Relaxed structures: amorphous Ge33Si33Te34

A learned potential made each cell by melting and quenching, and DFT then relaxed it at 0 K.

A cell of the glass, with its volume free (Ge33Si33Te34), relaxed in r2SCAN+rVV10:
100
Lattice="14.0004 0 0 0 14.0004 0 0 0 14.0004" pbc="T T T"
Ge 1.449 8.09 0.032
Ge 0.036 13.536 0.407
Si 1.138 5.715 0.455
Ge 11.265 9.978 0.527
Ge 11.695 12.456 0.495
Ge 7.976 13.113 0.748
Si 7.474 9.315 0.822
Si 13.578 9.332 0.897
Ge 10.269 2.239 1.023
Si 6.213 0.705 1.098
Ge 5.501 7.819 1.069
Te 10.273 6.224 1.163
Te 4.004 13.472 1.449
Si 10.106 13.862 1.611
Si 9.588 8.621 1.741
Ge 7.971 4.97 1.939
Si 3.19 8.2 1.852
Si 12.455 2.829 2.046
Te 0.575 11.421 2.034
Si 7.116 11.263 2.084
Te 3.026 2.994 2.306
Si 1.442 4.975 2.651
Te 13.767 0.828 2.752
Ge 2.928 10.353 2.838
Ge 8.822 2.844 2.945
Te 13.599 8.015 2.959
Si 4.944 11.719 3.028
Te 6.461 6.596 3.217
Te 6.58 1.568 3.433
Ge 13.217 4.451 3.684
Ge 11.578 6.383 3.781
Te 2.861 6.681 3.943
Si 8.595 11.225 3.915
Te 10.34 13.027 4.009
Te 9.731 8.97 4.241
Si 9.501 2.909 5.259
Te 1.862 10.083 5.276
Ge 4.805 4.685 5.411
Si 5.089 11.577 5.433
Ge 1.25 12.767 5.512
Si 13.289 3.399 5.898
Te 9.363 5.356 5.916
Si 7.386 11.618 5.866
Te 11.53 1.619 6.058
Si 4.233 9.469 6.122
Te 12.958 7.548 6.191
Te 3.761 13.653 6.179
Te 1.403 2.168 6.428
Si 8.026 1.886 6.818
Ge 2.744 4.431 6.936
Te 5.683 2.563 7.15
Te 5.542 6.588 7.266
Te 7.919 9.627 7.313
Ge 7.917 13.487 7.257
Ge 0.896 6.146 7.436
Si 11.304 6.062 7.492
Si 13.103 4.646 7.881
Si 0.682 12.246 7.856
Te 13.017 10.391 8.29
Te 10.191 12.842 8.362
Si 3.981 9.923 8.463
Te 9.315 3.025 8.811
Ge 4.064 13.569 8.905
Ge 6.23 10.512 9.1
Si 6.391 12.916 9.073
Si 2.559 11.7 9.156
Te 13.744 0.169 9.266
Ge 3.485 3.941 9.306
Si 5.548 5.29 9.423
Te 10.028 6.924 9.403
Ge 1.417 6.957 9.67
Ge 9.47 0.688 10.045
Ge 3.47 8.167 10.033
Ge 3.86 1.67 10.237
Ge 7.192 3.723 10.264
Te 13.327 3.815 10.323
Ge 12.846 11.953 10.442
Ge 1.847 4.887 10.832
Si 7.404 13.821 10.949
Si 5.401 7.06 10.997
Te 13.566 7.98 11.118
Ge 6.506 9.23 11.154
Ge 6.076 1.78 11.34
Ge 11.73 6.027 11.44
Te 1.483 11.583 11.525
Te 11.211 1.13 11.874
Te 8.634 4.842 12.149
Ge 2.675 9.247 12.106
Te 10.53 9.22 12.096
Ge 10.933 12.553 12.169
Te 2.201 1.212 12.273
Si 8.448 12.351 12.486
Si 8.177 9.977 12.65
Te 4.853 10.624 12.74
Si 2.884 5.032 13.081
Ge 5.077 6.166 13.231
Si 5.712 2.441 13.608
Si 3.412 2.882 13.783
Si 6.799 4.519 13.839
Te 13.255 4.075 13.858

A cell of the glass, with its volume free (Ge33Si33Te34), relaxed in r2SCAN+rVV10:
100
Lattice="14.0345 0 0 0 14.0345 0 0 0 14.0345" pbc="T T T"
Ge 1.062 3.96 0.119
Te 11.006 4.253 0.438
Te 3.587 7.072 0.485
Si 13.193 11.424 0.51
Si 10.912 11.421 0.611
Si 0.109 1.954 0.98
Si 9.017 6.997 0.991
Si 13.263 7.672 0.988
Ge 7.164 8.623 1.016
Ge 5.927 10.87 1.063
Ge 10.8 13.746 1.165
Ge 2.027 0.495 1.348
Si 2.648 9.17 1.633
Ge 8.625 0.623 1.708
Si 4.189 1.677 1.668
Ge 2.348 5.126 1.904
Si 11.061 7.756 1.902
Ge 7.206 12.678 2.415
Te 7.966 4.981 2.476
Ge 5.504 7.358 2.552
Si 0.748 8.288 2.683
Te 10.299 10.068 2.673
Si 13.735 11.954 2.735
Ge 11.227 3.592 2.97
Te 4.006 3.648 3.224
Te 13.738 2.86 3.265
Te 4.451 9.877 3.256
Te 5.389 0.315 3.418
Te 1.887 12.966 3.423
Te 11.833 13.422 3.534
Ge 8.877 2.432 3.66
Te 11.495 6.232 4.036
Te 1.489 6.348 4.064
Te 13.905 9.963 4.327
Si 9.006 5.865 4.624
Te 8.103 8.241 4.75
Te 7.76 11.838 4.857
Ge 7.134 0.203 6.047
Te 9.81 0.802 6.023
Ge 3.12 0.145 6.267
Te 3.63 11.517 6.304
Te 6.341 3.531 6.361
Te 4.697 7.039 6.477
Te 13.404 2.247 6.627
Si 8.661 4.587 6.652
Te 13.058 12.369 6.734
Si 7.017 7.817 6.996
Te 0.862 8.341 7.327
Ge 0.824 0.162 7.468
Te 12.263 5.685 7.55
Si 9.683 2.708 7.686
Te 10.751 9.591 7.731
Si 13.229 10.15 7.962
Si 8.315 6.302 8.225
Ge 2.802 9.913 8.157
Si 11.862 3.298 8.347
Ge 4.442 0.129 8.457
Te 2.332 3.538 8.529
Te 6.831 9.794 8.519
Ge 10.497 7.217 8.81
Ge 4.592 8.305 8.799
Te 7.131 13.65 8.82
Si 6.337 3.474 8.91
Si 8.095 1.997 9.346
Ge 4.43 2.281 9.637
Te 11.156 0.001 9.9
Si 0.955 0.298 9.875
Si 6.886 5.496 9.914
Ge 3.002 13.103 10.139
Ge 13.713 10.697 10.202
Si 2.101 10.889 10.199
Si 0.899 2.564 10.469
Ge 12.692 3.407 10.583
Ge 3.016 5.389 10.624
Si 13.299 12.975 10.721
Ge 5.078 6.893 10.898
Te 1.058 7.107 11.135
Ge 11.184 7.367 11.195
Ge 12.935 5.693 11.485
Ge 8.833 2.372 11.683
Si 8.026 4.71 11.834
Si 12.327 9.477 11.761
Ge 11.282 1.814 11.86
Te 3.616 9.829 11.935
Ge 3.989 1.977 12.054
Si 2.255 3.589 12.116
Te 7.196 8.488 12.35
Te 10.265 10.908 12.293
Si 3.789 13.637 12.287
Ge 9.184 6.718 12.619
Te 6.283 12.922 12.604
Si 13.758 13.117 13
Ge 7.57 1.073 13.476
Te 6.134 4.901 13.565
Si 13.848 9.42 13.564
Si 2.002 12.879 13.632
Si 12.44 0.848 13.795
Ge 5.57 2.388 13.817
Si 2.006 10.449 13.781
Ge 13.241 5.512 13.883

A cell of the glass, with its volume free (Ge33Si33Te34), relaxed in r2SCAN+rVV10:
100
Lattice="14.026 0 0 0 14.026 0 0 0 14.026" pbc="T T T"
Si 4.32 6.682 0.012
Te 7.138 0.038 0.321
Te 0.482 2.732 0.404
Ge 2.637 0.205 0.598
Te 11.381 12.602 0.667
Te 4.487 12.118 0.758
Ge 3.071 3.463 0.92
Ge 6.6 6.731 0.852
Ge 8.81 11.802 0.853
Ge 10.846 5.064 0.966
Te 0.736 6.83 1.634
Si 3.056 5.738 1.744
Te 0.669 10.717 1.66
Ge 3.344 9.867 1.841
Te 10.566 9.122 1.87
Si 7.324 3.245 1.979
Ge 13.164 4.577 2.121
Te 6.477 9.032 2.154
Te 9.833 2.937 2.287
Ge 1.158 13.245 2.514
Ge 6.517 1.066 2.769
Te 3.83 1.757 2.772
Si 6.631 5.322 2.822
Si 11.328 12.737 3.128
Si 8.589 8.365 3.361
Te 13.071 0.438 3.61
Si 11.643 10.505 3.767
Te 4.329 5.72 3.924
Si 13.869 9.868 3.932
Te 9.215 13.871 3.971
Ge 8.53 6.05 4.132
Te 11.562 6.511 4.094
Te 0.423 3.673 4.262
Ge 0.047 7.396 4.268
Te 5.642 11.951 4.279
Te 2.341 13.01 4.899
Si 8.004 11.951 5.109
Si 8.662 9.762 5.218
Te 2.863 8.939 5.477
Si 1.19 10.882 5.582
Ge 1.376 5.691 5.787
Te 11.004 9.816 6.107
Te 10.227 3.137 6.191
Ge 4.997 10.249 6.169
Si 7.66 6.524 6.356
Te 6.907 1.18 6.482
Ge 11.221 5.534 6.479
Ge 0.433 1.534 6.579
Ge 6.975 8.794 6.62
Si 7.884 12.945 7.207
Te 5.869 5.001 7.28
Te 2.807 2.84 7.502
Te 0.014 11.223 7.781
Te 10.319 13.125 7.786
Te 13.465 5.604 7.89
Si 9.479 6.413 7.912
Ge 4.85 1.15 8.084
Si 4.531 11.277 8.305
Ge 0.821 13.68 8.28
Ge 13.121 2.977 8.409
Si 10.666 2.943 8.7
Ge 3.307 13.305 8.666
Ge 7.534 9.375 8.922
Ge 6.83 11.72 9.024
Te 10.078 8.605 9.178
Si 6.979 4.423 9.491
Te 3.082 9.518 9.455
Si 10.017 0.844 9.574
Si 9.353 4.741 9.58
Ge 6.018 2.203 9.979
Si 2.451 3.037 10.085
Te 2.636 5.583 10.363
Ge 13.802 0.227 10.531
Si 0.22 2.603 10.515
Ge 7.899 0.85 10.759
Si 6.528 8.377 10.867
Si 6.452 6.02 11.158
Si 7.245 12.607 11.211
Ge 3.474 13.555 11.157
Si 11.485 0.134 11.282
Te 11.243 11.567 11.308
Si 4.09 1.903 11.388
Te 13.572 8.085 11.364
Si 4.636 9.662 11.427
Si 9.956 5.592 11.739
Ge 10.878 7.946 11.868
Si 4.46 5.371 12.126
Ge 5.09 11.972 12.139
Te 1.182 12.762 12.197
Ge 13.598 4.075 12.261
Si 8.933 11.497 12.406
Ge 0.898 6.172 12.51
Te 8.078 9.125 12.725
Ge 11.236 3.846 12.819
Ge 8.606 1.739 12.954
Si 7.867 5.617 12.974
Si 4.728 3.277 13.148
Te 3.099 8.786 13.307
Ge 11.051 1.389 13.431
Si 7.105 3.488 13.68

A cell of the glass, with its volume free (Ge33Si33Te34), relaxed in r2SCAN+rVV10:
100
Lattice="14.0044 0 0 0 14.0044 0 0 0 14.0044" pbc="T T T"
Ge 4.755 6.398 0.43
Te 3.435 4.037 0.635
Si 11.689 2.262 0.796
Te 2.92 10 0.86
Ge 8.524 4.866 1.131
Te 11.271 10.108 1.145
Te 1.342 0.288 1.239
Ge 12.955 12.711 1.199
Ge 2.006 7.519 1.329
Ge 9.526 7.018 1.58
Ge 13.471 3.669 1.663
Te 7.119 10.479 1.992
Te 11.004 0.594 2.634
Te 6.656 1.473 2.579
Ge 5.755 6.853 2.721
Si 7.775 8.165 2.751
Si 0.692 2.089 2.938
Si 7.882 3.64 3.086
Si 0.523 8.373 3.126
Si 12.228 8.797 3.087
Si 11.045 6.848 3.415
Ge 12.566 5.024 3.498
Ge 4.769 10.926 3.573
Ge 13.394 11.922 3.67
Te 3.34 13.775 3.933
Si 6.199 4.94 4.092
Si 12.87 1.383 4.229
Te 1.489 10.429 4.263
Si 2.555 2.117 4.397
Te 0.717 6.17 4.624
Te 4.461 8.301 4.552
Si 11.811 10.407 4.715
Ge 4.574 3.4 4.821
Te 9.381 11.139 4.829
Si 9.434 3.421 4.902
Si 11.794 3.315 5.049
Si 8.418 8.736 4.955
Si 6.029 1.422 5.088
Si 10.132 7.253 5.554
Te 13.732 13.57 5.706
Te 6.041 11.599 5.843
Te 8.315 1.588 6.244
Si 6.808 5.729 6.224
Si 6.497 8.074 6.182
Ge 4.635 13.818 6.346
Ge 9.172 5.254 6.423
Te 1.706 2.281 6.799
Ge 3.622 4.03 7.011
Ge 13.479 6.373 7.024
Te 12.791 10.088 7.054
Si 11.652 7.874 7.2
Te 12.445 3.954 7.393
Te 3.423 6.642 7.738
Te 10.794 13.285 7.775
Te 2.909 10.686 8.217
Te 8.778 9.937 8.258
Si 6.538 8.759 8.43
Si 6.834 4.847 8.452
Si 9.138 4.308 8.726
Ge 1.016 7.176 8.862
Te 5.035 3.082 9.003
Te 6.837 13.786 9.231
Te 13.203 13.484 9.298
Si 9.321 0.099 9.636
Si 4.954 10.097 9.575
Si 6.547 6.788 9.735
Te 11.505 7.624 9.759
Si 9.531 2.376 10.116
Te 1.012 4.802 10.108
Ge 1.345 9.541 10.196
Ge 4.263 6.499 10.321
Si 9.883 5.741 10.516
Si 6.471 11.648 10.536
Te 12.05 2.613 10.708
Ge 8.608 10.486 10.77
Te 2.165 0.792 10.922
Ge 3.604 8.743 11.083
Ge 3.612 4.167 11.16
Ge 9.895 12.507 11.374
Si 7.976 6.679 11.581
Ge 12.4 12.82 11.726
Ge 2.942 12.343 11.806
Ge 11.44 4.83 12.147
Si 8.718 2.216 12.295
Si 13.853 5.503 12.287
Te 6.296 2.912 12.561
Ge 8.573 8.794 12.567
Ge 12.476 1.051 12.838
Si 6.31 12.023 12.808
Te 0.431 11.472 12.934
Ge 0.833 1.658 12.985
Te 0.372 7.784 13.131
Ge 6.863 5.354 13.368
Si 4.383 8.601 13.358
Te 8.509 13.161 13.525
Ge 10.751 7.964 13.573
Ge 6.496 9.728 13.566
Ge 10.029 3.595 13.76
Ge 0.966 4.012 13.774
Te 4.477 13.326 13.888

A cell of the glass, with its volume free (Ge33Si33Te34), relaxed in r2SCAN+rVV10:
100
Lattice="14.0976 0 0 0 14.0976 0 0 0 14.0976" pbc="T T T"
Si 5.174 7.946 0.02
Ge 5.429 13.007 0.178
Te 7.196 0.912 0.268
Si 0.028 8.635 0.437
Te 1.992 13.14 0.524
Ge 9.807 0.389 0.766
Ge 2.319 5.664 0.857
Si 0.322 4.204 1.144
Te 9.994 4.4 1.096
Ge 12.417 5.535 1.14
Te 10.436 9.137 1.113
Si 7.056 7.457 1.292
Ge 3.739 9.345 1.309
Ge 8.547 11.016 1.582
Ge 6.587 3.356 1.784
Ge 1.85 7.871 1.831
Ge 12.872 10.023 1.902
Te 12.383 12.59 2.09
Te 4.091 2.623 2.565
Si 7.32 9.294 2.735
Ge 3.5 5.239 3.026
Ge 2.927 13.495 3.127
Te 6.128 6.061 3.22
Si 5.092 10.01 3.196
Si 10.224 11.9 3.226
Te 5.491 12.516 3.203
Si 11.924 6.522 3.256
Te 0.503 3.469 3.566
Si 12.636 8.676 3.9
Te 1.398 11.439 3.875
Ge 9.688 6.399 4.078
Ge 2.315 7.396 4.243
Si 8.761 8.564 4.446
Ge 10.711 9.962 4.65
Si 12.696 4.81 4.664
Te 9.308 13.703 4.77
Ge 8.64 4.285 4.88
Ge 4.177 1.211 5.185
Ge 3.991 9.129 5.164
Te 11.015 3.064 5.278
Si 0.206 7.904 5.394
Si 2.374 10.704 6.062
Te 6.693 1.985 6.309
Te 2.516 3.015 6.312
Te 13.267 14.075 6.411
Si 7.843 8.276 6.567
Si 10.894 13.207 6.734
Te 13.31 6.053 6.775
Si 5.49 8.268 6.832
Si 10.921 10.87 6.852
Te 4.623 5.908 6.953
Si 0.669 9.427 7.049
Te 8.71 5.891 7.172
Te 6.756 11.465 7.261
Te 4.267 13.918 7.812
Ge 8.898 10.047 7.89
Si 12.93 10.55 8.043
Ge 2.387 12.132 7.998
Si 0.018 12.595 8.292
Si 6.51 5.175 8.4
Ge 3.686 2.378 8.502
Si 6.099 2.875 8.595
Si 5.442 9.704 8.653
Te 9.962 0.175 8.884
Te 13.8 2.964 8.915
Te 1.888 8.238 8.887
Ge 3.308 10.379 9.547
Te 10.255 4.326 9.875
Ge 7.132 13.464 9.999
Ge 8.959 9.877 10.311
Ge 6.822 8.759 10.399
Te 2.109 2.825 10.491
Ge 6.473 6.338 10.513
Ge 10.667 8.133 10.479
Te 12.439 10.164 10.464
Ge 6.969 1.846 10.642
Te 0.196 13.432 10.668
Si 12.581 4.048 10.81
Ge 11.912 0.358 10.928
Te 3.877 6.257 10.933
Te 4.719 13.247 11.405
Te 13.904 6.116 11.501
Si 8.707 3.286 11.609
Ge 8.488 12.025 11.555
Si 4.1 10.869 11.825
Te 4.817 2.449 12.186
Si 12.248 2.383 12.361
Si 7.458 5.099 12.365
Ge 5.948 9.505 12.514
Te 1.169 9.586 12.568
Te 10.689 12.847 12.743
Si 10.543 7.912 12.897
Ge 10.103 2.421 13.394
Si 4.163 5.954 13.424
Si 12.653 7.074 13.484
Ge 7.234 11.378 13.571
Si 5.75 4.257 13.701
Ge 8.773 6.458 13.839
Si 2.872 10.939 13.831
Te 0.134 2.038 13.885

A cell of the glass, with its volume free (Ge33Si33Te34), relaxed in r2SCAN+rVV10:
100
Lattice="14.1002 0 0 0 14.1002 0 0 0 14.1002" pbc="T T T"
Ge 3.804 9.014 0.202
Ge 13.326 0.543 0.361
Ge 6.735 0.815 0.431
Si 12.701 2.908 0.37
Si 9.22 4.183 0.59
Si 12.929 6.578 0.627
Te 4.548 13.505 0.777
Ge 4.665 6.905 1.041
Si 11.224 11.274 1.036
Te 10.351 6.619 1.132
Si 1.337 11.622 1.07
Te 10.837 13.923 1.127
Si 13.446 10.304 1.345
Ge 2.925 1.347 1.436
Ge 6.219 3.021 1.436
Si 2.931 5.308 1.55
Ge 6.875 11.148 1.554
Ge 8.149 13.261 1.74
Si 2.992 10.22 2.064
Te 0.882 13.83 2.374
Ge 4 3.344 2.495
Te 9.355 10.277 2.523
Si 13.579 5.995 2.798
Te 8.348 3.506 2.884
Te 13.038 3.52 2.854
Te 6.25 7.167 3.093
Si 4.991 10.961 3.148
Si 1.739 6.309 3.316
Si 1.836 8.686 3.479
Ge 13.691 9.556 3.62
Te 12.124 7.546 4.183
Te 7.337 13.885 4.189
Si 5.246 9.051 4.473
Te 3.932 12.822 4.522
Te 11.355 0.891 4.572
Ge 12.709 11.688 4.561
Te 4.485 3.679 5.002
Si 2.565 5.327 5.384
Si 3.105 8.953 5.383
Si 9.285 0.191 5.738
Te 0.995 1.614 5.946
Te 10.78 10.526 6.09
Ge 2.884 11.149 6.285
Te 9.68 4.078 6.442
Te 6.824 8.895 6.431
Te 0.472 12.196 6.416
Si 1.16 4.013 6.721
Ge 12.613 1.374 6.802
Te 13.172 5.402 6.838
Si 3.115 7.135 6.819
Si 9.965 12.595 7.213
Te 8.354 1.87 7.434
Si 5.316 7.22 7.656
Ge 11.758 3.452 7.806
Te 6.579 5.08 7.961
Te 13.801 9.07 8.046
Te 7.572 12.379 8.214
Ge 4.075 11.598 8.417
Te 11.923 13.589 8.55
Si 1.799 7.79 8.681
Si 1.66 3.885 9.007
Te 9.645 7.998 9.15
Te 2.052 13.072 9.313
Te 3.783 2.536 9.403
Ge 3.316 9.524 9.617
Ge 5.258 8.087 9.862
Te 0.213 2.043 10.005
Si 5.327 4.382 10.035
Si 1.122 5.951 10.054
Ge 13.878 10.797 10.108
Ge 12.045 3.278 10.231
Si 7.537 8.757 10.411
Si 7.725 11.096 10.4
Te 9.161 4.398 10.866
Ge 12.937 5.471 10.939
Ge 10.139 1.909 11.194
Ge 11.281 7.402 11.156
Si 4.667 6.258 11.298
Ge 1.772 10.068 11.4
Ge 6.885 3.358 11.532
Te 9.621 12.19 11.603
Ge 3.409 13.658 11.568
Te 5.542 11.602 11.711
Ge 12.669 9.346 11.764
Te 7.062 0.821 11.867
Si 2.431 6.241 11.956
Te 13.475 13.154 12.325
Ge 7.416 8.26 12.763
Ge 1.782 12.14 12.809
Si 1.908 8.308 12.98
Ge 10.818 10.342 12.987
Te 2.665 2.334 13.12
Ge 9.811 8.055 13.075
Si 5.99 6.403 13.226
Ge 13.562 4.796 13.275
Si 1.856 4.705 13.625
Ge 10.485 2.378 13.688
Ge 7.041 4.378 13.703
Si 5.982 10.019 13.67
Si 13.775 8.598 13.827
